Relaxed structures: Hf5N4

In Hf5N4, every Hf atom was replaced by Ti or Zr. Each began in the structure of Hf5N4, and the atoms and the lattice relaxed within its symmetry.

Hf5N4 (R-3m), relaxed in r2SCAN (VASP):
{"group": "R-3m", "cell": {"a": 3.18, "c": 39.304}, "sites": [["Hf", "3a", 0, 0, 0], ["Hf", "6c", 0, 0, 0.1998], ["Hf", "6c", 0, 0, 0.4009], ["N", "6c", 0, 0, 0.0985], ["N", "6c", 0, 0, 0.3]]}

Hf5N4 (R-3m), relaxed in PBEsol (Quantum ESPRESSO):
{"group": "R-3m", "cell": {"a": 3.169, "c": 39.104}, "sites": [["Hf", "3a", 0, 0, 0], ["Hf", "6c", 0, 0, 0.2001], ["Hf", "6c", 0, 0, 0.4009], ["N", "6c", 0, 0, 0.0992], ["N", "6c", 0, 0, 0.3]]}

Ti5N4 (R-3m), unstable to distortion according to a learned potential, relaxed in PBEsol (Quantum ESPRESSO):
{"group": "R-3m", "cell": {"a": 2.979, "c": 35.995}, "sites": [["N", "6c", 0, 0, 0.1016], ["N", "6c", 0, 0, 0.3], ["Ti", "3a", 0, 0, 0], ["Ti", "6c", 0, 0, 0.2013], ["Ti", "6c", 0, 0, 0.4012]]}

Ti5N4 (R-3m), held on the lattice of Hf5N4, relaxed in r2SCAN (VASP):
{"group": "R-3m", "cell": {"a": 3.18, "c": 39.299}, "sites": [["N", "6c", 0, 0, 0.0966], ["N", "6c", 0, 0, 0.3022], ["Ti", "3a", 0, 0, 0], ["Ti", "6c", 0, 0, 0.2104], ["Ti", "6c", 0, 0, 0.3968]]}

Ti5N4 (R-3m), held on the lattice of Hf5N4, relaxed in PBEsol (Quantum ESPRESSO):
{"group": "R-3m", "cell": {"a": 3.169, "c": 39.104}, "sites": [["N", "6c", 0, 0, 0.0953], ["N", "6c", 0, 0, 0.3026], ["Ti", "3a", 0, 0, 0], ["Ti", "6c", 0, 0, 0.2126], ["Ti", "6c", 0, 0, 0.3957]]}
